Relaxed surfaces of ZrScC2 (R-3m)

Miller indices refer to the conventional cell with roughly a = 3.3 Å, c = 16.2 Å. A slab's termination, or an adsorbate's site, needn't be the most stable one. Unless it was free, the lattice is the bulk crystal's, which may come from another functional.

A (11-20) slab (12 C, 6 Sc and 6 Zr atoms), relaxed in r2SCAN:
24
Lattice="5.7447 0 0 -1.924 5.4274 0 0 0 23.3114" pbc="T T F"
Zr 0 0 7.641
C 3.854 1.353 7.602
Sc 1.91 2.714 7.644
C -0.033 4.075 7.602
C 0.92 1.325 9.059
C 2.901 4.102 9.059
Sc 2.872 0 9.184
Zr -0.962 2.714 9.157
C 3.85 1.374 10.835
Sc 1.91 2.714 10.843
C -0.03 4.053 10.835
Zr 0 0 10.868
Zr -0.962 2.714 12.443
Sc 2.872 0 12.468
C 0.932 1.339 12.476
C 2.888 4.088 12.476
Sc 1.91 2.714 14.127
Zr 0 0 14.155
C 3.863 1.388 14.252
C -0.042 4.039 14.252
Sc 2.872 0 15.667
C 0.929 1.361 15.71
Zr -0.962 2.714 15.671
C 2.892 4.066 15.71

A (11-20) slab with F added as an adsorbate (24 C, 1 F, 12 Sc and 12 Zr atoms), relaxed in r2SCAN with the first 24 atoms held:
49
Lattice="3.8207 5.4274 0 -7.6687 5.4274 0 0 0 23.3114" pbc="T T F"
Zr 0 0 6.391
C -1.891 1.353 6.352
Sc -3.834 2.714 6.394
Sc 1.91 2.714 6.394
C -0.033 4.075 6.352
Zr -1.924 5.427 6.391
C -3.815 6.78 6.352
C -1.957 9.502 6.352
C 0.92 1.325 7.809
C -2.844 4.102 7.809
C -1.004 6.753 7.809
C -4.768 9.529 7.809
Zr -0.962 2.714 7.907
Sc -4.796 5.427 7.934
Sc 0.948 5.427 7.934
Zr -2.886 8.141 7.907
Zr 0 0 9.618
C -1.894 1.374 9.585
Sc -3.834 2.714 9.593
Sc 1.91 2.714 9.593
C -0.03 4.053 9.585
Zr -1.924 5.427 9.618
C -3.818 6.802 9.585
C -1.954 9.48 9.585
C 0.923 1.325 11.23
Zr -0.941 2.715 11.219
Sc -4.793 5.447 11.227
Sc 0.951 5.419 11.246
Zr -2.914 8.13 11.19
C -4.772 9.525 11.231
C -2.856 4.103 11.3
C -1.003 6.751 11.3
Sc -0.007 8.131 12.692
Sc 1.878 2.742 12.847
Zr -1.906 5.421 12.78
Zr -3.848 10.838 12.886
C -1.921 1.393 13.046
C -0.077 4.062 13.021
C -3.837 6.823 12.951
C -1.876 9.417 13.18
C 0.894 1.384 14.44
Zr -0.857 2.561 14.525
Sc -4.914 5.628 14.481
Zr -3.07 8.151 14.469
C -4.759 9.439 14.464
Sc 1.083 5.385 14.599
C -1.306 5.566 15.269
C -2.561 5.764 15.302
F 1.645 6.954 15.903

A (11-20) slab with F added as an adsorbate (24 C, 1 F, 12 Sc and 12 Zr atoms), relaxed in r2SCAN with the first 24 atoms held:
49
Lattice="3.8207 5.4274 0 -7.6687 5.4274 0 0 0 23.3114" pbc="T T F"
Zr 0 0 6.391
C -1.891 1.353 6.352
Sc -3.834 2.714 6.394
Sc 1.91 2.714 6.394
C -0.033 4.075 6.352
Zr -1.924 5.427 6.391
C -3.815 6.78 6.352
C -1.957 9.502 6.352
C 0.92 1.325 7.809
C -2.844 4.102 7.809
C -1.004 6.753 7.809
C -4.768 9.529 7.809
Zr -0.962 2.714 7.907
Sc -4.796 5.427 7.934
Sc 0.948 5.427 7.934
Zr -2.886 8.141 7.907
Zr 0 0 9.618
C -1.894 1.374 9.585
Sc -3.834 2.714 9.593
Sc 1.91 2.714 9.593
C -0.03 4.053 9.585
Zr -1.924 5.427 9.618
C -3.818 6.802 9.585
C -1.954 9.48 9.585
Zr -0.972 2.72 11.196
C -2.846 4.102 11.227
Sc -4.792 5.421 11.228
Sc 0.944 5.434 11.228
C -1.002 6.753 11.227
Zr -2.876 8.135 11.196
C 0.926 1.321 11.315
C -4.774 9.534 11.315
Zr 0 0 12.764
Sc -3.834 2.714 12.815
Sc 1.91 2.714 12.818
Zr -1.924 5.427 12.885
C -1.89 1.383 12.957
C -1.958 9.472 12.957
C -0.031 4.055 13.085
C -3.817 6.8 13.085
Zr -1.095 2.727 14.45
Zr -2.753 8.128 14.45
C -2.857 3.984 14.481
Sc -4.688 5.262 14.463
Sc 0.84 5.593 14.463
C -0.991 6.871 14.481
F 1.91 2.714 14.88
C -0.451 0.445 15.313
C -3.397 10.409 15.313

A (11-20) slab (24 C, 12 Sc and 12 Zr atoms), relaxed in r2SCAN with the first 24 atoms held:
48
Lattice="3.8207 5.4274 0 -7.6687 5.4274 0 0 0 23.3114" pbc="T T F"
Zr 0 0 6.391
C -1.891 1.353 6.352
Sc -3.834 2.714 6.394
Sc 1.91 2.714 6.394
C -0.033 4.075 6.352
Zr -1.924 5.427 6.391
C -3.815 6.78 6.352
C -1.957 9.502 6.352
C 0.92 1.325 7.809
C -2.844 4.102 7.809
C -1.004 6.753 7.809
C -4.768 9.529 7.809
Zr -0.962 2.714 7.907
Sc -4.796 5.427 7.934
Sc 0.948 5.427 7.934
Zr -2.886 8.141 7.907
Zr 0 0 9.618
C -1.894 1.374 9.585
Sc -3.834 2.714 9.593
Sc 1.91 2.714 9.593
C -0.03 4.053 9.585
Zr -1.924 5.427 9.618
C -3.818 6.802 9.585
C -1.954 9.48 9.585
C 0.917 1.318 11.242
Zr -0.937 2.721 11.18
Sc -4.796 5.443 11.219
Sc 0.948 5.412 11.219
Zr -2.911 8.134 11.18
C -4.765 9.536 11.242
C -2.848 4.104 11.309
C -1.001 6.75 11.31
Sc -3.834 2.714 12.705
Sc 1.91 2.713 12.804
Zr -1.924 5.428 12.77
Zr 3.819 5.427 12.915
C -0.032 4.044 12.955
C -3.816 6.808 12.96
C -1.971 1.416 13.203
C -1.877 9.44 13.205
C 0.923 1.44 14.477
Zr -0.774 2.708 14.476
Sc 1.082 5.201 14.488
Sc -4.938 5.657 14.491
Zr -3.073 8.147 14.479
C -4.774 9.413 14.477
C -1.456 4.989 15.347
C -2.354 5.889 15.344
